Relaxed structures: Fm-3m SrF2(111) on F-43m ZnSe(111)A

4 cells of SrF2(111) on 4 of ZnSe(111)A, with [1-10] along [10-1]; the film is strained by −2.2% and −2.2% in the plane and +2.1% along its normal. The learned potential PET-MAD placed the film on the substrate, for up to three pairs of terminations. DFT then relaxed up to 6 Å on each side of the interface, with the rest of the substrate held and the rest of the film rigid, and the same atoms of each slab alone.

The interface (48 F, 28 Se, 24 Sr and 28 Zn atoms), relaxed in r2SCAN+rVV10:
128
Lattice="7.9828 0 0 -3.9914 6.9133 0 0 0 56" pbc="T T F"
Zn 5.972 1.14 7.189
Se -1.987 5.759 7.855
Se -0.062 2.266 7.954
Se 4.044 2.282 7.982
Se 2.007 5.814 7.987
Zn 1.977 3.442 8.72
Zn -1.993 3.614 8.903
Zn -3.844 6.835 8.905
Zn -0.131 6.833 8.908
Se 1.993 3.455 11.199
Se -1.996 3.461 11.329
Se -3.987 6.91 11.331
Se -0.004 6.912 11.334
Zn 1.996 1.152 12.103
Zn 5.987 1.152 12.103
Zn 0 4.609 12.103
Zn 3.991 4.609 12.103
Se 1.996 1.152 14.547
Se 5.987 1.152 14.547
Se 0 4.609 14.547
Se 3.991 4.609 14.547
Zn 0 2.304 15.362
Zn 3.991 2.304 15.362
Zn -1.996 5.761 15.362
Zn 1.996 5.761 15.362
Se 0 2.304 17.806
Se 3.991 2.304 17.806
Se -1.996 5.761 17.806
Se 1.996 5.761 17.806
Zn 0 0 18.621
Zn 3.991 0 18.621
Zn -1.996 3.457 18.621
Zn 1.996 3.457 18.621
Se 0 0 21.065
Se 3.991 0 21.065
Se -1.996 3.457 21.065
Se 1.996 3.457 21.065
Zn 1.996 1.152 21.88
Zn 5.987 1.152 21.88
Zn 0 4.609 21.88
Zn 3.991 4.609 21.88
Se 1.983 1.149 24.316
Se 5.991 1.147 24.316
Se -0.008 4.611 24.338
Se 3.986 4.617 24.316
Zn 3.989 2.303 25.068
Zn -0.003 2.301 25.167
Zn -2.005 5.764 25.17
Zn 1.995 5.761 25.167
Se 3.989 2.301 27.549
Se -0.004 2.112 27.605
Se -2.186 5.866 27.608
Se 2.156 5.853 27.606
Zn -1.876 3.533 27.902
Zn 1.871 3.523 27.902
Zn -0.011 6.764 27.902
F -1.998 3.46 30.066
F 1.98 3.459 30.067
F -0.01 6.904 30.066
F 3.981 6.912 30.382
Sr -0.009 2.279 30.959
Sr 3.982 2.303 30.953
Sr -2.026 5.772 30.96
Sr 2.007 5.771 30.959
F 2.033 1.177 31.84
F 5.932 1.177 31.84
F -0.01 4.607 31.82
F 3.982 4.554 31.84
F -0.009 2.299 33.459
F 3.982 2.302 33.478
F -2.008 5.761 33.459
F 1.989 5.761 33.459
Sr 1.988 1.151 34.344
Sr 5.976 1.151 34.344
Sr -0.009 4.606 34.336
Sr 3.982 4.604 34.344
F 1.986 3.454 35.213
F 5.978 3.454 35.213
F -0.009 6.911 35.213
F 3.982 6.911 35.213
F 1.987 1.15 36.867
F 5.978 1.15 36.867
F -0.009 4.606 36.867
F 3.982 4.606 36.867
Sr 1.986 3.454 37.742
Sr 5.978 3.454 37.742
Sr -0.009 6.911 37.742
Sr 3.982 6.911 37.742
F -0.009 2.302 38.617
F 3.982 2.302 38.617
F -2.005 5.759 38.617
F 1.986 5.759 38.617
F 1.987 3.454 40.27
F 5.978 3.454 40.27
F -0.009 6.911 40.27
F 3.982 6.911 40.27
Sr -0.009 2.302 41.146
Sr 3.982 2.302 41.146
Sr -2.005 5.758 41.146
Sr 1.986 5.758 41.146
F 1.986 1.15 42.021
F 5.978 1.15 42.021
F -0.009 4.606 42.021
F 3.982 4.606 42.021
F -0.009 2.302 43.674
F 3.982 2.302 43.674
F -2.005 5.758 43.674
F 1.986 5.758 43.674
Sr 1.982 1.15 44.552
Sr 5.973 1.15 44.552
Sr -0.014 4.607 44.552
Sr 3.978 4.607 44.552
F 1.988 3.456 45.433
F 5.98 3.456 45.433
F -0.008 6.912 45.433
F 3.984 6.912 45.433
F 1.988 1.147 47.055
F 5.979 1.147 47.055
F -0.008 4.604 47.055
F 3.983 4.604 47.055
Sr 1.986 3.45 47.941
Sr 5.978 3.45 47.941
Sr -0.01 6.907 47.941
Sr 3.982 6.907 47.941
F -0.007 2.302 48.81
F 3.985 2.302 48.81
F -2.002 5.758 48.81
F 1.989 5.758 48.81

The strained slab of Fm-3m SrF2(111) alone (48 F and 24 Sr atoms), relaxed in r2SCAN+rVV10:
72
Lattice="7.9828 0 0 -3.9914 6.9133 0 0 0 32" pbc="T T F"
F 1.988 3.449 6.635
F 5.979 3.449 6.634
F -0.007 6.905 6.635
F 3.984 6.905 6.634
Sr -0.009 2.297 7.505
Sr 3.983 2.297 7.503
Sr -2.005 5.755 7.505
Sr 1.987 5.754 7.505
F 1.988 1.146 8.391
F 5.978 1.145 8.389
F -0.008 4.602 8.391
F 3.983 4.603 8.389
F -0.01 2.298 10.01
F 3.982 2.299 10.009
F -2.005 5.756 10.009
F 1.987 5.755 10.01
Sr 1.985 1.147 10.89
Sr 5.977 1.147 10.89
Sr -0.011 4.603 10.89
Sr 3.981 4.604 10.89
F 1.985 3.452 11.769
F 5.977 3.452 11.769
F -0.01 6.909 11.769
F 3.981 6.909 11.769
F 1.986 1.148 13.422
F 5.977 1.148 13.422
F -0.01 4.604 13.422
F 3.981 4.604 13.422
Sr 1.986 3.452 14.297
Sr 5.977 3.452 14.297
Sr -0.01 6.909 14.297
Sr 3.981 6.909 14.297
F -0.01 2.3 15.173
F 3.981 2.3 15.173
F -2.006 5.757 15.173
F 1.985 5.757 15.173
F 1.986 3.452 16.826
F 5.977 3.452 16.826
F -0.01 6.909 16.826
F 3.981 6.909 16.826
Sr -0.01 2.3 17.701
Sr 3.981 2.3 17.701
Sr -2.006 5.757 17.701
Sr 1.985 5.757 17.701
F 1.985 1.148 18.577
F 5.977 1.148 18.577
F -0.01 4.605 18.577
F 3.981 4.605 18.577
F -0.01 2.3 20.23
F 3.981 2.3 20.23
F -2.006 5.757 20.23
F 1.986 5.757 20.23
Sr 1.981 1.148 21.108
Sr 5.972 1.148 21.108
Sr -0.015 4.605 21.108
Sr 3.977 4.605 21.108
F 1.987 3.454 21.989
F 5.979 3.454 21.989
F -0.008 6.911 21.989
F 3.983 6.911 21.989
F 1.987 1.145 23.611
F 5.978 1.145 23.611
F -0.009 4.602 23.611
F 3.983 4.602 23.611
Sr 1.985 3.448 24.497
Sr 5.977 3.448 24.497
Sr -0.01 6.905 24.497
Sr 3.981 6.905 24.497
F -0.008 2.3 25.366
F 3.984 2.3 25.366
F -2.003 5.757 25.366
F 1.988 5.757 25.366

The interface (48 F, 28 Se, 24 Sr and 28 Zn atoms), relaxed in r2SCAN+rVV10:
128
Lattice="7.9828 0 0 -3.9914 6.9133 0 0 0 56" pbc="T T F"
Se 3.997 2.266 6.561
Se -1.95 5.787 6.568
Se 1.966 5.786 6.563
Zn 4 0.006 7.541
Zn 2.423 3.704 7.589
Zn 5.571 3.703 7.59
Zn 3.998 6.431 7.589
Se 0.004 0.018 9.964
Se 3.994 0.002 9.99
Se 1.983 3.449 9.963
Se -1.98 3.45 9.967
Zn 2.017 1.144 10.787
Zn 5.972 1.144 10.786
Zn 0.002 4.631 10.786
Zn 3.991 4.611 10.796
Se 1.996 1.152 13.233
Se 5.987 1.152 13.233
Se 0 4.609 13.233
Se 3.991 4.609 13.233
Zn 0 2.304 14.048
Zn 3.991 2.304 14.048
Zn -1.996 5.761 14.048
Zn 1.996 5.761 14.048
Se 0 2.304 16.492
Se 3.991 2.304 16.492
Se -1.996 5.761 16.492
Se 1.996 5.761 16.492
Zn 0 0 17.307
Zn 3.991 0 17.307
Zn -1.996 3.457 17.307
Zn 1.996 3.457 17.307
Se 0 0 19.751
Se 3.991 0 19.751
Se -1.996 3.457 19.751
Se 1.996 3.457 19.751
Zn 1.996 1.152 20.566
Zn 5.987 1.152 20.566
Zn 0 4.609 20.566
Zn 3.991 4.609 20.566
Se 1.996 1.152 23.01
Se 5.987 1.152 23.01
Se 0 4.609 23.01
Se 3.991 4.609 23.01
Zn 3.993 2.297 23.737
Zn -1.988 5.764 23.738
Zn 1.991 5.764 23.734
Zn 0.004 2.302 24.098
Se 3.995 2.3 26.149
Se -1.99 5.759 26.15
Se 2.008 5.754 26.145
Zn 0.012 6.907 26.385
Se 0.004 2.303 26.751
Zn 2.22 3.575 27.29
Zn 5.781 3.575 27.288
Zn 4.002 6.661 27.288
Se 4.008 4.599 28.78
F 0.064 2.256 30.591
F 4.055 2.168 30.745
F -1.854 5.757 30.749
F 1.973 5.763 30.765
Sr -1.941 3.413 31.553
Sr 2.066 3.415 31.554
Sr -3.93 6.856 31.554
Sr 0.059 6.869 31.674
F 4.055 4.56 32.445
F 2.016 1.129 32.474
F 6.09 1.13 32.475
F 0.061 4.514 32.475
F -1.941 3.413 34.076
F 2.067 3.413 34.076
F -3.928 6.856 34.075
F 0.063 6.866 34.116
Sr 2.05 1.109 34.971
Sr 6.059 1.109 34.971
Sr 0.063 4.551 34.971
Sr 4.055 4.56 34.963
F 0.063 2.256 35.84
F 4.055 2.256 35.84
F -1.932 5.713 35.84
F 2.059 5.713 35.84
F 2.059 1.104 37.493
F 6.051 1.104 37.493
F 0.063 4.561 37.493
F 4.055 4.561 37.493
Sr 0.064 2.256 38.368
Sr 4.055 2.256 38.368
Sr -1.932 5.713 38.368
Sr 2.059 5.713 38.368
F -1.932 3.409 39.244
F 2.059 3.409 39.244
F -3.928 6.865 39.244
F 0.063 6.865 39.244
F 0.064 2.256 40.897
F 4.055 2.256 40.897
F -1.932 5.713 40.897
F 2.059 5.713 40.897
Sr -1.932 3.409 41.772
Sr 2.059 3.409 41.772
Sr -3.928 6.865 41.772
Sr 0.063 6.865 41.772
F 2.059 1.104 42.647
F 6.05 1.104 42.647
F 0.063 4.561 42.647
F 4.055 4.561 42.647
F -1.932 3.409 44.301
F 2.059 3.409 44.301
F -3.928 6.865 44.301
F 0.063 6.865 44.301
Sr 2.057 1.1 45.179
Sr 6.048 1.1 45.179
Sr 0.061 4.557 45.179
Sr 4.052 4.557 45.179
F 0.063 2.259 46.06
F 4.054 2.259 46.06
F -1.933 5.715 46.06
F 2.059 5.715 46.06
F 2.062 1.104 47.682
F 6.054 1.104 47.682
F 0.067 4.56 47.682
F 4.058 4.56 47.682
Sr 0.067 2.254 48.567
Sr 4.058 2.254 48.567
Sr -1.929 5.711 48.567
Sr 2.062 5.711 48.567
F -1.931 3.411 49.437
F 2.061 3.411 49.437
F -3.927 6.867 49.437
F 0.065 6.867 49.437
